Relaxed structures: V2Fe

Superlattices of V2Fe and Nb2Fe were built with (100) interfaces. Each has n planes of V and then n of Nb, and n was varied. Each stands free: its atoms and lattice relaxed, so the two kinds of layer share one in-plane lattice. The two pure crystals are given unstrained, in the same structure.

V2Fe (I4/mmm), spin-polarized, relaxed in PBEsol (VASP):
{"group": "I4/mmm", "cell": {"a": 2.862, "c": 8.662}, "sites": [["Fe", "2a", 0, 0, 0], ["V", "4e", 0, 0, 0.3364]]}

NbVFe (P4/mmm), 1 + 1 superlattice, spin-polarized, relaxed in LDA (our DFT code):
{"group": "P4/mmm", "cell": {"a": 2.967, "c": 8.996}, "sites": [["Fe", "1a", 0, 0, 0], ["Fe", "1d", 0.5, 0.5, 0.5], ["Nb", "2g", 0, 0, 0.3313], ["V", "2h", 0.5, 0.5, 0.1495]]}

NbVFe (P4/mmm), 1 + 1 superlattice, spin-polarized, relaxed in r2SCAN (our DFT code) (doubtful):
{"group": "P4/mmm", "cell": {"a": 3.043, "c": 9.389}, "sites": [["Fe", "1a", 0, 0, 0], ["Fe", "1d", 0.5, 0.5, 0.5], ["Nb", "2g", 0, 0, 0.3328], ["V", "2h", 0.5, 0.5, 0.1518]]}

NbVFe (Pmmn), 2 + 2 superlattice, relaxed in LDA (our DFT code):
{"group": "Pmmn", "origin": 2, "cell": {"a": 2.837, "b": 8.885, "c": 6.241}, "sites": [["Fe", "2a", 0.25, 0.25, 0.3315], ["Fe", "2a", 0.25, 0.25, 0.9194], ["Nb", "4e", 0.25, 0.5981, 0.3695], ["V", "4e", 0.25, 0.587, 0.8804]]}

NbVFe (Pmmn), 2 + 2 superlattice, relaxed in r2SCAN (our DFT code):
{"group": "Pmmn", "origin": 2, "cell": {"a": 2.877, "b": 9.024, "c": 6.345}, "sites": [["Fe", "2a", 0.25, 0.25, 0.3324], ["Fe", "2a", 0.25, 0.25, 0.9181], ["Nb", "4e", 0.25, 0.5979, 0.3696], ["V", "4e", 0.25, 0.588, 0.8801]]}

Nb2Fe (I4/mmm), spin-polarized, relaxed in PBEsol (VASP):
{"group": "I4/mmm", "cell": {"a": 3.103, "c": 9.477}, "sites": [["Fe", "2a", 0, 0, 0], ["Nb", "4e", 0, 0, 0.3437]]}

Nb2Fe (I4/mmm), spin-polarized, relaxed in LDA (our DFT code):
{"group": "I4/mmm", "cell": {"a": 3.084, "c": 9.347}, "sites": [["Fe", "2a", 0, 0, 0], ["Nb", "4e", 0, 0, 0.3437]]}
